Relaxed surfaces of ThPd5Al2 (I4/mmm)

Miller indices refer to the conventional cell with roughly a = 4.2 Å, c = 14.9 Å. A slab's termination, or an adsorbate's site, needn't be the most stable one. Unless it was free, the lattice is the bulk crystal's, which may come from another functional.

A (001) slab with PdTh beyond the crystal's formula (Al4Pd11Th3), relaxed in r2SCAN:
18
Lattice="4.2143 0 0 0 4.2143 0 0 0 30.4137" pbc="T T F"
Th 0 0 7.714
Pd 2.107 2.107 8
Pd 2.107 0 9.971
Pd 0 2.107 9.971
Al 2.107 2.107 11.432
Al 0 0 11.551
Pd 2.107 0 13.055
Pd 0 2.107 13.055
Pd 0 0 15.207
Th 2.107 2.107 15.207
Pd 2.107 0 17.359
Pd 0 2.107 17.359
Al 0 0 18.863
Al 2.107 2.107 18.982
Pd 2.107 0 20.443
Pd 0 2.107 20.443
Pd 2.107 2.107 22.413
Th 0 0 22.699

A (001) slab with Al2Pd4 beyond the crystal's formula (Al4Pd9Th), relaxed in r2SCAN:
14
Lattice="4.2143 0 0 0 4.2143 0 0 0 26.101" pbc="T T F"
Pd 2.107 0 7.876
Pd 0 2.107 7.876
Al 2.107 2.107 9.245
Al 0 0 9.299
Pd 2.107 0 10.913
Pd 0 2.107 10.913
Pd 0 0 13.051
Th 2.107 2.107 13.051
Pd 2.107 0 15.188
Pd 0 2.107 15.188
Al 0 0 16.802
Al 2.107 2.107 16.856
Pd 2.107 0 18.225
Pd 0 2.107 18.225

A (001) slab with Pd4Th2 beyond the crystal's formula (Al4Pd14Th4), relaxed in r2SCAN:
22
Lattice="5.96 0 0 0 5.96 0 0 0 27.3295" pbc="T T F"
Pd 1.49 1.49 8.289
Th 3.053 3.048 9.876
Th 5.887 5.892 9.876
Pd 5.946 2.992 10.119
Pd 2.994 5.948 10.119
Pd 1.49 1.49 12.135
Pd 4.47 1.49 12.136
Pd 1.49 4.47 12.116
Pd 4.47 4.47 12.14
Al 0.015 2.981 13.612
Al 2.965 5.959 13.612
Al 0.015 0.001 13.718
Al 2.965 2.979 13.718
Pd 1.49 1.49 15.214
Pd 4.47 1.49 15.189
Pd 1.49 4.47 15.195
Pd 4.47 4.47 15.194
Pd 5.946 0.012 17.21
Pd 2.994 2.968 17.21
Th 3.053 0.068 17.453
Th 5.887 2.912 17.453
Pd 1.49 4.47 19.04
